Relaxed point defects in SnS (Cmcm)

Each is one defect in a periodic cell, named by the atoms that it adds and removes. Nearby atoms may have rearranged, and its site needn't be the most stable one. Unless it was free, the lattice is the bulk crystal's, which may come from another functional.

One interstitial F atom (FS24Sn24, charge -1), relaxed in r2SCAN+rVV10:
49
Lattice="0 -11.5654 0 -6.0932 -5.7827 8.126 -6.0932 -5.7827 -8.126" pbc="T T T"
Sn -6.4 -15.945 -7.128
S -5.959 -13.379 -7.038
S -6.265 -9.605 -5.27
S -8.152 -15.511 -5.108
Sn -7.807 -12.959 -5.089
Sn -5.637 -7.114 -5.077
S -4.128 -4.029 -5.053
Sn -6.408 -16 -3.069
S -6.111 -13.449 -3.065
F -2.661 -11.145 -3.079
Sn -4.815 -10.391 -3.068
Sn -8.563 -10.198 -3.072
S -3.999 -7.854 -3.074
S -8.062 -7.666 -3.072
Sn -2.443 -4.63 -3.071
Sn -3.708 -13.018 -1.12
Sn -5.63 -7.108 -1.053
S -4.121 -4.035 -1.079
Sn -9.766 -18.716 -1.036
S -8.156 -15.512 -1.023
Sn -7.809 -12.964 -1.038
S -10.195 -9.696 -1.025
Sn -1.535 -7.07 -0.998
S -6.269 -9.599 -0.865
S -2.03 -9.556 -0.872
S -10.126 -13.39 0.938
S -5.955 -13.379 0.894
S -2.022 -13.394 0.91
Sn -10.476 -15.957 1.008
Sn -6.4 -15.945 0.985
Sn -8.441 -10.173 0.951
Sn -4.395 -10.18 0.973
S -4.029 -7.613 1.049
Sn -2.344 -4.392 1.035
S -8.121 -19.174 1.08
S -8.117 -15.333 2.856
Sn -3.672 -12.939 3.029
Sn -7.626 -12.85 2.984
S -6.091 -9.747 3.019
Sn -5.809 -7.165 3.037
S -4.103 -3.917 3.012
Sn -9.799 -18.791 3.118
Sn -6.745 -16.047 5.054
S -6.023 -13.371 5.052
Sn -4.375 -10.192 5.058
S -8.034 -7.95 5.052
S -4.035 -7.615 5.056
S -6.095 -9.748 7.096
Sn -5.816 -7.167 7.085

One interstitial F atom (FS24Sn24, charge +1), loosely relaxed in r2SCAN+rVV10:
49
Lattice="0 -11.5654 0 -6.0932 -5.7827 8.126 -6.0932 -5.7827 -8.126" pbc="T T T"
Sn -6.421 -16.043 -7.111
S -5.999 -13.515 -7.057
Sn -7.797 -12.99 -5.084
S -6.153 -9.785 -5.12
S -8.154 -15.548 -5.046
Sn -5.816 -7.223 -5.037
S -3.872 -3.895 -4.88
Sn -4.489 -10.297 -3.053
S -4.01 -7.798 -3.051
S -8.083 -7.699 -3.052
Sn -6.341 -15.982 -3.046
S -6.056 -13.42 -3.049
Sn -8.514 -10.26 -3.049
S -3.871 -3.9 -1.219
Sn -1.76 -7.252 -1.056
Sn -9.864 -18.78 -1.038
S -8.155 -15.552 -1.05
Sn -7.8 -12.997 -1.009
S -10.199 -9.775 -0.998
S -6.152 -9.785 -0.98
Sn -5.811 -7.225 -1.049
Sn -3.876 -12.902 -0.863
S -2.099 -9.865 -0.924
Sn -4.333 -10.155 0.948
S -8.095 -19.193 0.964
Sn -6.421 -16.039 1.008
S -6.006 -13.509 0.959
S -10.167 -13.429 0.969
Sn -8.392 -10.208 1.016
Sn -2.301 -4.424 1.001
Sn -10.43 -15.944 1.063
S -2.007 -13.408 1.06
S -4.072 -7.64 1.062
Sn -9.964 -18.677 2.889
S -8.188 -15.657 2.958
S -4.108 -3.992 3.025
Sn -7.879 -13.041 3.096
Sn -3.775 -12.993 3.07
Sn -5.774 -7.166 3.054
S -6.284 -9.72 3.226
S -8.152 -18.654 5.082
Sn -6.415 -16.062 5.078
S -6.095 -13.552 5.074
F -8.09 -11.473 5.08
Sn -4.321 -10.194 5.077
Sn -8.182 -9.483 5.078
S -4.014 -7.626 5.072
S -6.281 -9.719 6.936
Sn -5.775 -7.166 7.101

One interstitial F atom (FS24Sn24, atomic moments summing to 0.7 μB), loosely relaxed in r2SCAN+rVV10:
49
Lattice="0 -11.5654 0 -6.0932 -5.7827 8.126 -6.0932 -5.7827 -8.126" pbc="T T T"
Sn -6.418 -16.021 -7.136
S -5.999 -13.493 -7.063
S -8.142 -15.543 -5.067
Sn -7.804 -12.99 -5.088
S -6.182 -9.774 -5.133
Sn -5.798 -7.222 -5.045
S -3.957 -3.899 -4.934
Sn -4.509 -10.309 -3.053
S -4.065 -7.814 -3.052
S -8.088 -7.701 -3.052
Sn -6.321 -15.968 -3.045
S -6.071 -13.406 -3.049
Sn -8.512 -10.253 -3.049
S -3.955 -3.904 -1.163
Sn -1.722 -7.219 -1.058
Sn -9.863 -18.788 -1.032
S -8.145 -15.546 -1.027
Sn -7.807 -12.995 -1.004
S -10.183 -9.771 -0.976
S -6.18 -9.773 -0.965
S -2.066 -9.825 -0.997
Sn -5.792 -7.222 -1.044
Sn -3.84 -12.882 -0.876
S -8.082 -19.201 1.003
Sn -10.5 -15.962 0.995
Sn -6.416 -16.015 1.03
S -6.008 -13.485 0.969
S -10.147 -13.439 1.003
S -1.991 -13.416 1.022
Sn -8.427 -10.21 1.03
Sn -4.405 -10.176 1.021
S -4.05 -7.65 1.026
Sn -2.335 -4.427 0.988
Sn -9.927 -18.659 2.906
S -8.157 -15.616 3.027
Sn -5.776 -7.18 3.046
S -4.089 -3.986 3.004
Sn -7.843 -13.007 3.096
Sn -3.776 -13 3.066
S -6.183 -9.757 3.134
S -8.144 -18.584 5.082
Sn -6.45 -16.082 5.078
S -6.018 -13.531 5.071
F -8.157 -11.596 5.079
Sn -4.306 -10.198 5.075
Sn -8.24 -9.537 5.078
S -4.01 -7.64 5.074
S -6.182 -9.758 7.024
Sn -5.78 -7.183 7.109
